Relaxed structures from a DFT study of Cu at the (11-24)[1-100] symmetric tilt grain boundary in hcp Ru

They can include metastable forms and reference structures, such as a clean host or a free molecule. Learned potentials proposed many of the starting structures, and made any amorphous part.

A bicrystal and its third vector (CuRu119), relaxed in r2SCAN:
120
Lattice="4.6836 -6.8859 0 4.6836 6.8859 0.0001 0.0002 0.0001 25.7601" pbc="T T T"
Ru 4.289 -2.727 0
Ru 2.738 0.713 0
Ru 7.419 0.713 0
Ru 4.289 4.157 0
Ru 5.077 -5.181 1.162
Ru 1.948 -1.739 1.163
Ru 6.635 -1.737 1.163
Ru 5.076 1.706 1.162
Ru 4.276 -0.719 1.78
Ru 2.749 2.723 1.779
Ru 7.434 2.724 1.778
Ru 4.275 6.167 1.781
Ru 5.043 -3.055 2.616
Ru 1.983 0.386 2.619
Ru 6.665 0.389 2.615
Ru 5.043 3.831 2.619
Ru 4.253 -5.436 3.56
Ru 2.771 -1.993 3.558
Ru 7.453 -1.996 3.56
Ru 4.254 1.448 3.56
Ru 5.073 -0.931 4.336
Ru 1.952 2.511 4.335
Ru 6.636 2.515 4.334
Ru 5.071 5.957 4.333
Ru 4.3 -3.317 5.187
Ru 2.723 0.127 5.192
Ru 7.407 0.129 5.188
Ru 4.302 3.571 5.188
Ru 5.08 -5.689 6.006
Ru 1.945 -2.249 6.008
Ru 6.63 -2.244 6.007
Ru 5.077 1.192 6.013
Ru 4.288 -1.198 6.877
Ru 2.733 2.244 6.879
Ru 7.421 2.245 6.875
Ru 4.287 5.686 6.877
Ru 5.062 -3.571 7.695
Ru 1.958 -0.13 7.696
Ru 6.641 -0.13 7.689
Ru 5.065 3.311 7.694
Ru 4.296 -5.955 8.545
Ru 7.416 -2.512 8.547
Ru 4.291 0.933 8.547
Ru 2.73 -2.509 8.553
Ru 5.112 -1.447 9.328
Ru 1.909 2.014 9.336
Ru 6.602 1.998 9.325
Ru 5.109 5.436 9.321
Ru 7.39 -0.381 10.235
Ru 4.314 -3.838 10.275
Ru 2.692 -0.384 10.263
Ru 4.324 3.045 10.27
Ru 5.082 -6.174 11.104
Ru 1.924 -2.718 11.119
Ru 6.621 -2.745 11.092
Ru 5.09 0.708 11.068
Ru 4.277 -1.715 11.727
Ru 2.736 1.728 11.724
Ru 7.408 1.725 11.728
Ru 4.285 5.184 11.729
Ru 5.096 -4.164 12.88
Ru 1.934 -0.709 12.88
Cu 6.632 -0.697 12.88
Ru 5.075 2.708 12.88
Ru 4.278 -1.715 14.034
Ru 2.737 1.728 14.036
Ru 7.409 1.725 14.033
Ru 4.286 5.184 14.032
Ru 1.925 -2.718 14.641
Ru 5.083 -6.174 14.657
Ru 6.622 -2.745 14.669
Ru 5.091 0.709 14.693
Ru 4.315 -3.837 15.486
Ru 2.693 -0.384 15.498
Ru 7.391 -0.381 15.526
Ru 4.324 3.045 15.49
Ru 5.113 -1.447 16.433
Ru 1.911 2.014 16.424
Ru 6.604 1.999 16.436
Ru 5.111 5.436 16.439
Ru 4.297 -5.955 17.216
Ru 2.731 -2.509 17.207
Ru 7.418 -2.511 17.213
Ru 4.293 0.933 17.214
Ru 5.063 -3.571 18.066
Ru 1.959 -0.13 18.064
Ru 6.642 -0.13 18.072
Ru 5.067 3.311 18.066
Ru 4.289 -1.198 18.883
Ru 2.734 2.244 18.882
Ru 7.422 2.245 18.885
Ru 4.289 5.686 18.884
Ru 5.079 1.192 19.748
Ru 5.081 -5.689 19.754
Ru 1.946 -2.249 19.752
Ru 6.631 -2.244 19.754
Ru 4.301 -3.316 20.573
Ru 2.725 0.128 20.569
Ru 7.408 0.129 20.572
Ru 4.303 3.571 20.573
Ru 5.074 -0.931 21.425
Ru 1.953 2.511 21.425
Ru 6.637 2.515 21.427
Ru 5.072 5.957 21.427
Ru 4.255 -5.436 22.201
Ru 2.773 -1.993 22.202
Ru 7.455 -1.996 22.2
Ru 4.255 1.449 22.2
Ru 5.044 -3.054 23.145
Ru 1.984 0.386 23.141
Ru 6.666 0.389 23.145
Ru 5.044 3.831 23.142
Ru 4.277 -0.719 23.981
Ru 2.75 2.723 23.982
Ru 7.435 2.724 23.983
Ru 4.276 6.167 23.979
Ru 5.078 -5.181 24.599
Ru 1.949 -1.738 24.597
Ru 6.636 -1.737 24.598
Ru 5.077 1.706 24.598

A bicrystal and its third vector (CuRu59), relaxed in r2SCAN:
60
Lattice="4.6836 0 0 0 6.8859 0 -0.0003 0 25.7451" pbc="T T T"
Ru 2.738 0.713 0
Ru 4.291 4.158 0.001
Ru 0.395 1.706 1.162
Ru 1.951 5.149 1.164
Ru 2.75 2.724 1.774
Ru 4.277 6.168 1.779
Ru 1.984 0.386 2.618
Ru 0.361 3.831 2.617
Ru 4.254 1.453 3.559
Ru 2.772 4.894 3.557
Ru 1.953 2.516 4.332
Ru 0.389 5.96 4.332
Ru 2.726 0.131 5.188
Ru 4.301 3.573 5.183
Ru 0.396 1.195 6.012
Ru 1.947 4.641 6.007
Ru 2.736 2.246 6.875
Ru 4.289 5.689 6.875
Ru 0.381 3.314 7.693
Ru 1.957 6.756 7.687
Ru 4.296 0.937 8.543
Ru 2.734 4.378 8.548
Ru 1.917 2.018 9.334
Ru 0.428 5.441 9.323
Ru 2.699 6.512 10.226
Ru 4.314 3.045 10.279
Ru 0.403 0.707 11.07
Ru 1.935 4.145 11.097
Ru 2.731 1.715 11.726
Ru 4.273 5.182 11.733
Ru 0.414 2.709 12.873
Cu 1.945 6.194 12.873
Ru 2.731 1.715 14.02
Ru 4.274 5.182 14.012
Ru 1.935 4.144 14.649
Ru 0.403 0.706 14.676
Ru 4.315 3.045 15.467
Ru 2.699 6.511 15.52
Ru 1.917 2.017 16.412
Ru 0.428 5.44 16.423
Ru 4.296 0.936 17.203
Ru 2.734 4.378 17.199
Ru 0.381 3.313 18.053
Ru 1.958 6.756 18.059
Ru 2.736 2.246 18.871
Ru 4.289 5.689 18.871
Ru 0.396 1.194 19.734
Ru 1.947 4.64 19.739
Ru 2.726 0.13 20.559
Ru 4.302 3.572 20.562
Ru 1.954 2.515 21.414
Ru 0.39 5.959 21.414
Ru 4.255 1.452 22.187
Ru 2.772 4.894 22.189
Ru 1.984 0.386 23.128
Ru 0.361 3.831 23.129
Ru 2.75 2.724 23.971
Ru 4.278 6.167 23.967
Ru 0.395 1.706 24.584
Ru 1.951 5.148 24.582
